Relaxed surfaces of Y3Ru4Al12 (P63/mmc)

Miller indices refer to the conventional cell with roughly a = 8.7 Å, c = 9.5 Å. A slab's termination, or an adsorbate's site, needn't be the most stable one. Unless it was free, the lattice is the bulk crystal's, which may come from another functional.

A (10-10) slab (48 Al, 16 Ru and 12 Y atoms, net moment 2.1 μB), relaxed in r2SCAN with the first 38 atoms held:
76
Lattice="8.7732 0 0 0 9.5132 0 0 0 29.4957" pbc="T T F"
Y 1.747 7.135 6.565
Y 7.026 7.135 6.565
Al 2.218 0.704 6.848
Al 6.555 0.704 6.848
Al 2.218 4.052 6.848
Al 6.555 4.052 6.848
Al 0 2.378 7.07
Al 4.387 2.378 7.35
Ru 0 4.856 7.707
Ru 0 9.414 7.707
Al 4.387 7.135 7.811
Ru 4.387 0.001 7.875
Ru 4.387 4.756 7.875
Al 0 7.135 8.873
Al 2.258 5.492 9.155
Al 6.515 5.492 9.155
Al 2.258 8.778 9.155
Al 6.515 8.778 9.155
Y 1.961 2.378 9.384
Y 6.812 2.378 9.384
Al 4.387 0.729 10.336
Al 4.387 4.028 10.336
Al 0 0.078 10.401
Al 0 4.678 10.401
Y 4.387 7.135 10.805
Al 1.389 7.135 11.203
Al 7.384 7.135 11.203
Ru 2.193 0 11.667
Ru 6.58 0 11.667
Ru 2.193 4.757 11.667
Ru 6.58 4.757 11.667
Al 2.997 2.378 12.131
Al 5.776 2.378 12.131
Y 0 2.378 12.53
Al 4.387 4.835 12.934
Al 4.387 9.435 12.934
Al 0 5.486 12.998
Al 0 8.784 12.998
Y 2.519 7.135 14.027
Y 6.255 7.135 14.027
Al 2.14 0.724 14.243
Al 6.633 0.724 14.243
Al 2.14 4.032 14.243
Al 6.633 4.032 14.243
Al 4.387 2.378 14.549
Al 0 2.378 15.466
Ru 0 4.765 15.47
Ru 4.387 4.778 15.459
Al 0 7.135 15.547
Ru 0 9.505 15.47
Ru 4.387 9.492 15.459
Al 4.387 7.135 16.404
Al 2.128 5.497 16.746
Al 6.646 5.497 16.746
Al 2.128 8.773 16.746
Al 6.646 8.773 16.746
Y 2.539 2.378 16.948
Y 6.235 2.378 16.948
Al 4.387 0.098 17.932
Al 0 0.763 17.894
Al 0 3.994 17.894
Al 4.387 4.659 17.932
Y 0 7.135 18.545
Al 2.952 7.135 18.962
Al 5.821 7.135 18.962
Ru 2.198 0.057 19.26
Ru 6.575 0.057 19.26
Ru 2.198 4.7 19.26
Ru 6.575 4.7 19.26
Al 1.376 2.378 19.839
Al 7.397 2.378 19.839
Y 4.387 2.378 20.037
Al 4.387 5.421 20.424
Al 4.387 8.849 20.424
Al 0 0.105 20.459
Al 0 4.652 20.459

A (10-10) slab (48 Al, 16 Ru and 12 Y atoms, net moment 2.3 μB), relaxed in r2SCAN with the first 38 atoms held:
76
Lattice="8.7732 0 0 0 9.5132 0 0 0 29.4957" pbc="T T F"
Al 0 0.091 6.559
Al 0 4.666 6.559
Al 4.387 5.434 6.583
Al 4.387 8.836 6.583
Y 4.387 2.378 6.969
Al 1.374 2.378 7.173
Al 7.399 2.378 7.173
Ru 2.198 0.054 7.753
Ru 6.576 0.054 7.753
Ru 2.198 4.702 7.753
Ru 6.576 4.702 7.753
Al 2.948 7.135 8.063
Al 5.825 7.135 8.063
Y 0 7.135 8.519
Al 4.387 0.094 9.067
Al 0 0.761 9.116
Al 0 3.995 9.116
Al 4.387 4.662 9.067
Y 2.543 2.378 10.061
Y 6.23 2.378 10.061
Al 2.137 5.486 10.296
Al 6.636 5.486 10.296
Al 2.137 8.784 10.296
Al 6.636 8.784 10.296
Al 4.387 7.135 10.601
Ru 0 0 11.53
Ru 4.387 0 11.53
Al 0 2.378 11.53
Ru 0 4.757 11.53
Ru 4.387 4.757 11.53
Al 0 7.135 11.53
Al 4.387 2.378 12.458
Al 2.137 0.729 12.764
Al 6.636 0.729 12.764
Al 2.137 4.028 12.764
Al 6.636 4.028 12.764
Y 2.543 7.135 12.998
Y 6.23 7.135 12.998
Al 0 5.471 14.022
Al 0 8.799 14.022
Al 4.387 4.846 14.079
Al 4.387 9.424 14.079
Y 0 2.378 14.507
Al 3.013 2.378 14.857
Al 5.761 2.378 14.857
Ru 2.176 0.011 15.332
Ru 6.597 0.011 15.332
Ru 2.176 4.746 15.332
Ru 6.597 4.746 15.332
Al 1.388 7.135 15.775
Al 7.385 7.135 15.775
Y 4.387 7.135 16.192
Al 0 0.127 16.691
Al 4.387 0.693 16.677
Al 4.387 4.063 16.677
Al 0 4.63 16.691
Y 1.993 2.378 17.625
Y 6.781 2.378 17.625
Al 2.261 5.503 17.851
Al 6.512 5.503 17.851
Al 2.261 8.766 17.851
Al 6.512 8.766 17.851
Al 0 7.135 18.125
Ru 4.387 -0.001 19.133
Ru 4.387 4.757 19.133
Al 4.387 7.135 19.197
Ru 0 4.86 19.315
Ru 0 9.41 19.315
Al 4.387 2.378 19.682
Al 0 2.378 19.925
Al 2.219 0.701 20.161
Al 6.554 0.701 20.161
Al 2.219 4.055 20.161
Al 6.554 4.055 20.161
Y 1.746 7.135 20.446
Y 7.028 7.135 20.446

A (10-10) slab with F added as an adsorbate (48 Al, 1 F, 16 Ru and 12 Y atoms, net moment 2.2 μB), relaxed in r2SCAN with the first 38 atoms held:
77
Lattice="8.7732 0 0 0 9.5132 0 0 0 29.4957" pbc="T T F"
Al 0 0.091 6.559
Al 0 4.666 6.559
Al 4.387 5.434 6.583
Al 4.387 8.836 6.583
Y 4.387 2.378 6.969
Al 1.374 2.378 7.173
Al 7.399 2.378 7.173
Ru 2.198 0.054 7.753
Ru 6.576 0.054 7.753
Ru 2.198 4.702 7.753
Ru 6.576 4.702 7.753
Al 2.948 7.135 8.063
Al 5.825 7.135 8.063
Y 0 7.135 8.519
Al 4.387 0.094 9.067
Al 0 0.761 9.116
Al 0 3.995 9.116
Al 4.387 4.662 9.067
Y 2.543 2.378 10.061
Y 6.23 2.378 10.061
Al 2.137 5.486 10.296
Al 6.636 5.486 10.296
Al 2.137 8.784 10.296
Al 6.636 8.784 10.296
Al 4.387 7.135 10.601
Ru 0 0 11.53
Ru 4.387 0 11.53
Al 0 2.378 11.53
Ru 0 4.757 11.53
Ru 4.387 4.757 11.53
Al 0 7.135 11.53
Al 4.387 2.378 12.458
Al 2.137 0.729 12.764
Al 6.636 0.729 12.764
Al 2.137 4.028 12.764
Al 6.636 4.028 12.764
Y 2.543 7.135 12.998
Y 6.23 7.135 12.998
Al 0 5.475 14.019
Al 0 8.794 14.019
Al 4.387 4.842 14.082
Al 4.387 9.427 14.081
Y 0 2.378 14.503
Al 3.018 2.378 14.858
Al 5.756 2.378 14.858
Ru 2.18 0.011 15.323
Ru 6.593 0.01 15.323
Ru 2.181 4.745 15.323
Ru 6.593 4.745 15.323
Al 1.39 7.135 15.784
Al 7.383 7.134 15.784
Y 4.387 7.135 16.22
Al 0 0.105 16.667
Al 4.387 0.692 16.68
Al 4.387 4.067 16.684
Al 0 4.651 16.667
Y 1.981 2.379 17.619
Y 6.793 2.379 17.619
Al 2.261 5.517 17.866
Al 6.513 5.517 17.866
Al 2.262 8.755 17.866
Al 6.513 8.754 17.867
Al 0.001 7.135 18.152
Ru 4.387 0.006 19.138
Ru 4.387 4.766 19.143
Ru 0 4.821 19.232
Ru 0.001 9.447 19.233
Al 4.391 7.143 19.264
Al 4.387 2.385 19.691
Al 0 2.378 19.939
Al 2.209 0.698 20.144
Al 6.565 0.697 20.144
Al 2.209 4.06 20.143
Al 6.564 4.061 20.144
Y 1.643 7.134 20.623
Y 7.137 7.135 20.625
F 0.005 7.135 22.066

A (10-10) slab (24 Al, 8 Ru and 6 Y atoms), relaxed in RPBE with the first 14 atoms held:
38
Lattice="8.8639 0 0 0 9.6501 0 0 0 21.9585" pbc="T T F"
Al 0 7.238 10.073
Al 2.268 5.566 10.381
Al 6.596 5.566 10.381
Al 2.268 8.909 10.381
Al 6.596 8.909 10.381
Y 1.867 2.413 10.612
Y 6.997 2.413 10.612
Al 4.432 0.741 11.63
Al 4.432 4.084 11.63
Al 0 0.145 11.69
Al 0 4.68 11.69
Y 4.432 7.238 12.093
Al 1.4 7.238 12.498
Al 7.464 7.238 12.498
Y 1.764 7.238 7.77
Y 7.1 7.238 7.77
Al 2.25 0.718 8.052
Al 6.614 0.718 8.052
Al 2.25 4.107 8.052
Al 6.614 4.107 8.052
Al 0 2.413 8.218
Al 4.432 2.413 8.677
Ru 0 4.928 8.91
Ru 0 9.547 8.91
Al 4.432 7.238 9.034
Ru 4.432 4.832 9.133
Ru 4.432 9.644 9.133
Ru 2.206 0.032 12.973
Ru 6.658 0.032 12.973
Ru 2.206 4.793 12.973
Ru 6.658 4.793 12.973
Al 3.046 2.413 13.537
Al 5.817 2.413 13.537
Y 0 2.413 13.746
Al 4.432 0.049 14.187
Al 4.432 4.776 14.187
Al 0 5.536 14.163
Al 0 8.939 14.163

A (10-10) slab (24 Al, 8 Ru and 6 Y atoms), relaxed in RPBE with the first 20 atoms held:
38
Lattice="8.8639 0 0 0 9.6501 0 0 0 21.9585" pbc="T T F"
Y 1.764 7.238 6.52
Y 7.1 7.238 6.52
Al 2.25 0.718 6.802
Al 6.614 0.718 6.802
Al 2.25 4.107 6.802
Al 6.614 4.107 6.802
Al 0 2.413 6.968
Al 4.432 2.413 7.427
Ru 0 4.928 7.66
Ru 0 9.547 7.66
Al 4.432 7.238 7.784
Ru 4.432 4.832 7.883
Ru 4.432 9.644 7.883
Al 0 7.238 8.823
Al 2.268 5.566 9.131
Al 6.596 5.566 9.131
Al 2.268 8.909 9.131
Al 6.596 8.909 9.131
Y 1.867 2.413 9.362
Y 6.997 2.413 9.362
Al 0 0.2 10.236
Al 0 4.625 10.236
Al 4.432 0.783 10.259
Al 4.432 4.042 10.259
Y 4.432 7.238 10.869
Al 1.452 7.238 11.346
Al 7.412 7.238 11.346
Ru 2.2 0.054 11.659
Ru 6.664 0.054 11.659
Ru 2.2 4.771 11.659
Ru 6.664 4.771 11.659
Al 3.05 2.413 12.255
Al 5.814 2.413 12.255
Y 0 2.413 12.391
Al 4.432 0.074 12.849
Al 4.432 4.751 12.849
Al 0 5.455 12.79
Al 0 9.02 12.79

A (10-10) slab (24 Al, 8 Ru and 6 Y atoms), relaxed in RPBE with the first 18 atoms held:
38
Lattice="8.8639 0 0 0 9.6501 0 0 0 21.9585" pbc="T T F"
Al 4.432 0.049 6.521
Al 4.432 4.776 6.521
Al 0 5.536 6.546
Al 0 8.939 6.546
Y 0 2.413 6.962
Al 3.046 2.413 7.172
Al 5.817 2.413 7.172
Ru 2.206 0.032 7.736
Ru 6.658 0.032 7.736
Ru 2.206 4.793 7.736
Ru 6.658 4.793 7.736
Al 1.4 7.238 8.21
Al 7.464 7.238 8.21
Y 4.432 7.238 8.615
Al 0 0.145 9.019
Al 0 4.68 9.019
Al 4.432 0.741 9.078
Al 4.432 4.084 9.078
Y 1.967 2.413 9.997
Y 6.897 2.413 9.997
Al 2.276 5.556 10.253
Al 6.588 5.556 10.253
Al 2.276 8.919 10.253
Al 6.588 8.919 10.253
Al 0 7.238 10.558
Ru 4.432 4.832 11.549
Ru 4.432 9.643 11.549
Ru 0 4.943 11.749
Al 4.432 7.238 11.658
Ru 0 9.532 11.749
Al 4.432 2.413 12.041
Al 0 2.413 12.351
Al 2.239 0.717 12.596
Al 6.624 0.717 12.596
Al 2.239 4.108 12.596
Al 6.624 4.108 12.596
Y 1.754 7.238 12.876
Y 7.11 7.238 12.876

A (10-10) slab with H added as an adsorbate (24 Al, 1 H, 8 Ru and 6 Y atoms), relaxed in RPBE with the first 18 atoms held:
39
Lattice="8.8639 0 0 0 9.6501 0 0 0 21.9585" pbc="T T F"
Al 4.432 0.049 6.521
Al 4.432 4.776 6.521
Al 0 5.536 6.546
Al 0 8.939 6.546
Y 0 2.413 6.962
Al 3.046 2.413 7.172
Al 5.817 2.413 7.172
Ru 2.206 0.032 7.736
Ru 6.658 0.032 7.736
Ru 2.206 4.793 7.736
Ru 6.658 4.793 7.736
Al 1.4 7.238 8.21
Al 7.464 7.238 8.21
Y 4.432 7.238 8.615
Al 0 0.145 9.019
Al 0 4.68 9.019
Al 4.432 0.741 9.078
Al 4.432 4.084 9.078
Y 1.958 2.417 9.985
Y 6.906 2.417 9.985
Al 2.276 8.927 10.248
Al 6.588 8.927 10.249
Al 2.28 5.568 10.255
Al 6.584 5.568 10.255
Al 0 7.241 10.557
Ru 4.432 9.625 11.549
Ru 4.432 4.826 11.559
Al 4.433 7.229 11.635
Ru 0 9.538 11.733
Ru 0 4.967 11.889
Al 4.432 2.392 12
Al 0 2.396 12.353
Al 2.242 0.73 12.584
Al 6.622 0.73 12.584
Al 2.272 4.069 12.572
Al 6.592 4.069 12.572
Y 1.785 7.27 12.87
Y 7.082 7.27 12.871
H 0.002 5.863 13.37

A (10-10) slab with H added as an adsorbate (24 Al, 1 H, 8 Ru and 6 Y atoms), relaxed in RPBE with the first 18 atoms held:
39
Lattice="8.8639 0 0 0 9.6501 0 0 0 21.9585" pbc="T T F"
Al 4.432 0.049 6.521
Al 4.432 4.776 6.521
Al 0 5.536 6.546
Al 0 8.939 6.546
Y 0 2.413 6.962
Al 3.046 2.413 7.172
Al 5.817 2.413 7.172
Ru 2.206 0.032 7.736
Ru 6.658 0.032 7.736
Ru 2.206 4.793 7.736
Ru 6.658 4.793 7.736
Al 1.4 7.238 8.21
Al 7.464 7.238 8.21
Y 4.432 7.238 8.615
Al 0 0.145 9.019
Al 0 4.68 9.019
Al 4.432 0.741 9.078
Al 4.432 4.084 9.078
Y 1.97 2.413 10.009
Y 6.894 2.413 10.009
Al 2.276 5.572 10.267
Al 6.587 5.572 10.267
Al 2.276 8.903 10.267
Al 6.587 8.903 10.267
Al 0 7.238 10.589
Ru 4.432 4.831 11.55
Ru 4.432 9.645 11.55
Ru 0 4.894 11.666
Al 4.431 7.238 11.708
Ru 0 9.581 11.666
Al 4.432 2.413 12.063
Al 0 2.413 12.357
Al 2.231 0.708 12.587
Al 6.633 0.708 12.587
Al 2.231 4.117 12.587
Al 6.633 4.117 12.587
Y 1.652 7.238 13.04
Y 7.211 7.238 13.04
H 0 7.238 14.399

A (10-10) slab with H added as an adsorbate (24 Al, 1 H, 8 Ru and 6 Y atoms), relaxed in RPBE with the first 20 atoms held:
39
Lattice="8.8639 0 0 0 9.6501 0 0 0 21.9585" pbc="T T F"
Y 1.764 7.238 6.52
Y 7.1 7.238 6.52
Al 2.25 0.718 6.802
Al 6.614 0.718 6.802
Al 2.25 4.107 6.802
Al 6.614 4.107 6.802
Al 0 2.413 6.968
Al 4.432 2.413 7.427
Ru 0 4.928 7.66
Ru 0 9.547 7.66
Al 4.432 7.238 7.784
Ru 4.432 4.832 7.883
Ru 4.432 9.644 7.883
Al 0 7.238 8.823
Al 2.268 5.566 9.131
Al 6.596 5.566 9.131
Al 2.268 8.909 9.131
Al 6.596 8.909 9.131
Y 1.867 2.413 9.362
Y 6.997 2.413 9.362
Al 8.859 0.203 10.236
Al 0.006 4.607 10.242
Al 4.424 0.797 10.259
Al 4.441 4.043 10.257
Y 4.412 7.239 10.887
Al 1.412 7.271 11.325
Al 7.378 7.244 11.376
Ru 2.19 0.068 11.65
Ru 6.657 0.057 11.653
Ru 6.668 4.768 11.652
Ru 2.235 4.851 11.703
Al 3.036 2.427 12.247
Al 5.811 2.396 12.236
Y 8.85 2.41 12.381
H 3.044 6.029 12.64
Al 4.421 0.071 12.845
Al 8.842 5.463 12.775
Al 8.859 9.008 12.797
Al 4.502 4.693 12.86

A (10-10) slab with OH added as an adsorbate (24 Al, 1 H, 1 O, 8 Ru and 6 Y atoms), relaxed in RPBE with the first 18 atoms held:
40
Lattice="8.8639 0 0 0 9.6501 0 0 0 21.9585" pbc="T T F"
Al 4.432 0.049 6.521
Al 4.432 4.776 6.521
Al 0 5.536 6.546
Al 0 8.939 6.546
Y 0 2.413 6.962
Al 3.046 2.413 7.172
Al 5.817 2.413 7.172
Ru 2.206 0.032 7.736
Ru 6.658 0.032 7.736
Ru 2.206 4.793 7.736
Ru 6.658 4.793 7.736
Al 1.4 7.238 8.21
Al 7.464 7.238 8.21
Y 4.432 7.238 8.615
Al 0 0.145 9.019
Al 0 4.68 9.019
Al 4.432 0.741 9.078
Al 4.432 4.084 9.078
Y 1.967 2.409 10.004
Y 6.897 2.409 10.004
Al 2.276 5.572 10.264
Al 6.587 5.571 10.263
Al 2.275 8.901 10.266
Al 6.589 8.9 10.267
Al 0 7.24 10.597
Ru 4.432 4.835 11.552
Ru 0.001 9.593 11.65
Ru 4.432 9.645 11.553
Ru -0.001 4.901 11.671
Al 4.432 7.24 11.701
Al 4.432 2.414 12.058
Al 0 2.416 12.362
Al 2.232 0.711 12.581
Al 6.633 0.71 12.581
Al 2.234 4.107 12.58
Al 6.629 4.105 12.58
Y 1.664 7.22 13.062
Y 7.202 7.216 13.061
O 0.001 7.385 14.594
H -0.001 8.283 14.973

A (10-10) slab with Cl added as an adsorbate (48 Al, 1 Cl, 16 Ru and 12 Y atoms, net moment 2.2 μB), relaxed in r2SCAN with the first 38 atoms held:
77
Lattice="8.7732 0 0 0 9.5132 0 0 0 29.4957" pbc="T T F"
Al 0 0.091 6.559
Al 0 4.666 6.559
Al 4.387 5.434 6.583
Al 4.387 8.836 6.583
Y 4.387 2.378 6.969
Al 1.374 2.378 7.173
Al 7.399 2.378 7.173
Ru 2.198 0.054 7.753
Ru 6.576 0.054 7.753
Ru 2.198 4.702 7.753
Ru 6.576 4.702 7.753
Al 2.948 7.135 8.063
Al 5.825 7.135 8.063
Y 0 7.135 8.519
Al 4.387 0.094 9.067
Al 0 0.761 9.116
Al 0 3.995 9.116
Al 4.387 4.662 9.067
Y 2.543 2.378 10.061
Y 6.23 2.378 10.061
Al 2.137 5.486 10.296
Al 6.636 5.486 10.296
Al 2.137 8.784 10.296
Al 6.636 8.784 10.296
Al 4.387 7.135 10.601
Ru 0 0 11.53
Ru 4.387 0 11.53
Al 0 2.378 11.53
Ru 0 4.757 11.53
Ru 4.387 4.757 11.53
Al 0 7.135 11.53
Al 4.387 2.378 12.458
Al 2.137 0.729 12.764
Al 6.636 0.729 12.764
Al 2.137 4.028 12.764
Al 6.636 4.028 12.764
Y 2.543 7.135 12.998
Y 6.23 7.135 12.998
Al 0 5.476 14.019
Al 0 8.793 14.019
Al 4.387 4.842 14.08
Al 4.387 9.428 14.08
Y 0 2.378 14.502
Al 3.017 2.378 14.857
Al 5.756 2.378 14.857
Ru 2.18 0.01 15.322
Ru 6.594 0.01 15.322
Ru 2.18 4.747 15.322
Ru 6.594 4.747 15.322
Al 1.388 7.135 15.785
Al 7.385 7.135 15.785
Y 4.387 7.135 16.213
Al 0 0.105 16.67
Al 4.386 0.691 16.678
Al 4.386 4.066 16.678
Al 0 4.651 16.67
Y 1.981 2.378 17.618
Y 6.792 2.378 17.618
Al 2.259 5.515 17.864
Al 6.514 5.515 17.864
Al 2.259 8.755 17.864
Al 6.514 8.755 17.864
Al 0 7.135 18.164
Ru 4.387 4.758 19.134
Ru 4.387 9.512 19.134
Ru 0 4.821 19.236
Al 4.386 7.135 19.243
Ru 0 9.448 19.236
Al 4.386 2.378 19.684
Al 0 2.378 19.938
Al 2.21 0.699 20.143
Al 6.563 0.699 20.143
Al 2.21 4.057 20.143
Al 6.563 4.057 20.143
Y 1.685 7.135 20.608
Y 7.088 7.135 20.608
Cl 0 7.135 22.671

A (10-10) slab with N added as an adsorbate (24 Al, 1 N, 8 Ru and 6 Y atoms), relaxed in RPBE with the first 20 atoms held:
39
Lattice="8.8639 0 0 0 9.6501 0 0 0 21.9585" pbc="T T F"
Y 1.764 7.238 6.52
Y 7.1 7.238 6.52
Al 2.25 0.718 6.802
Al 6.614 0.718 6.802
Al 2.25 4.107 6.802
Al 6.614 4.107 6.802
Al 0 2.413 6.968
Al 4.432 2.413 7.427
Ru 0 4.928 7.66
Ru 0 9.547 7.66
Al 4.432 7.238 7.784
Ru 4.432 4.832 7.883
Ru 4.432 9.644 7.883
Al 0 7.238 8.823
Al 2.268 5.566 9.131
Al 6.596 5.566 9.131
Al 2.268 8.909 9.131
Al 6.596 8.909 9.131
Y 1.867 2.413 9.362
Y 6.997 2.413 9.362
Al 0 0.181 10.252
Al 4.432 0.806 10.252
Al 4.432 4.019 10.252
Al 0 4.644 10.252
Y 4.432 7.238 10.802
Ru 2.203 0.07 11.64
Ru 6.66 0.069 11.641
Ru 2.203 4.755 11.64
Ru 6.66 4.756 11.641
Al 1.666 7.238 11.917
Al 7.197 7.238 11.919
Y 0 2.413 12.344
Al 3.044 2.413 12.258
Al 5.82 2.413 12.258
Al 4.432 0.024 12.819
Al 4.432 4.801 12.819
Al 0 5.38 12.906
Al 0 9.095 12.906
N 0 7.238 12.981

A (10-10) slab with N added as an adsorbate (24 Al, 1 N, 8 Ru and 6 Y atoms), relaxed in RPBE with the first 18 atoms held:
39
Lattice="8.8639 0 0 0 9.6501 0 0 0 21.9585" pbc="T T F"
Al 4.432 0.049 6.521
Al 4.432 4.776 6.521
Al 0 5.536 6.546
Al 0 8.939 6.546
Y 0 2.413 6.962
Al 3.046 2.413 7.172
Al 5.817 2.413 7.172
Ru 2.206 0.032 7.736
Ru 6.658 0.032 7.736
Ru 2.206 4.793 7.736
Ru 6.658 4.793 7.736
Al 1.4 7.238 8.21
Al 7.464 7.238 8.21
Y 4.432 7.238 8.615
Al 0 0.145 9.019
Al 0 4.68 9.019
Al 4.432 0.741 9.078
Al 4.432 4.084 9.078
Y 1.94 2.406 9.983
Y 6.924 2.406 9.983
Al 2.264 5.565 10.276
Al 6.6 5.565 10.276
Al 2.269 8.916 10.264
Al 6.594 8.916 10.264
Al 0 7.253 10.619
Ru 4.432 0.014 11.521
Ru 4.432 4.846 11.57
Al 4.432 7.264 11.625
Ru 0 9.611 11.645
Ru 0 4.907 11.822
Al 4.432 2.407 12.003
Al 0 2.408 12.365
Al 2.227 0.722 12.581
Al 6.637 0.722 12.581
Al 2.268 4.03 12.565
Al 6.596 4.03 12.565
Y 1.789 7.188 13.057
Y 7.075 7.188 13.057
N 0 6.268 13.532

A (10-10) slab (24 Al, 8 Ru and 6 Y atoms), relaxed in RPBE with the first 20 atoms held:
38
Lattice="8.8639 0 0 0 9.6501 0 0 0 21.9585" pbc="T T F"
Y 1.764 7.238 6.52
Y 7.1 7.238 6.52
Al 2.25 0.718 6.802
Al 6.614 0.718 6.802
Al 2.25 4.107 6.802
Al 6.614 4.107 6.802
Al 0 2.413 6.968
Al 4.432 2.413 7.427
Ru 0 4.928 7.66
Ru 0 9.547 7.66
Al 4.432 7.238 7.784
Ru 4.432 4.832 7.883
Ru 4.432 9.644 7.883
Al 0 7.238 8.823
Al 2.268 5.566 9.131
Al 6.596 5.566 9.131
Al 2.268 8.909 9.131
Al 6.596 8.909 9.131
Y 1.867 2.413 9.362
Y 6.997 2.413 9.362
Al 0 0.199 10.241
Al 0 4.626 10.241
Al 4.432 0.791 10.26
Al 4.432 4.034 10.26
Y 4.432 7.238 10.858
Al 1.472 7.238 11.392
Al 7.391 7.238 11.394
Ru 2.204 0.057 11.662
Ru 6.659 0.056 11.662
Ru 2.204 4.768 11.662
Ru 6.659 4.769 11.662
Al 3.045 2.413 12.249
Al 5.819 2.413 12.249
Y 0 2.413 12.389
Al 0 5.453 12.795
Al 0 9.022 12.795
Al 4.432 0.058 12.851
Al 4.432 4.767 12.851
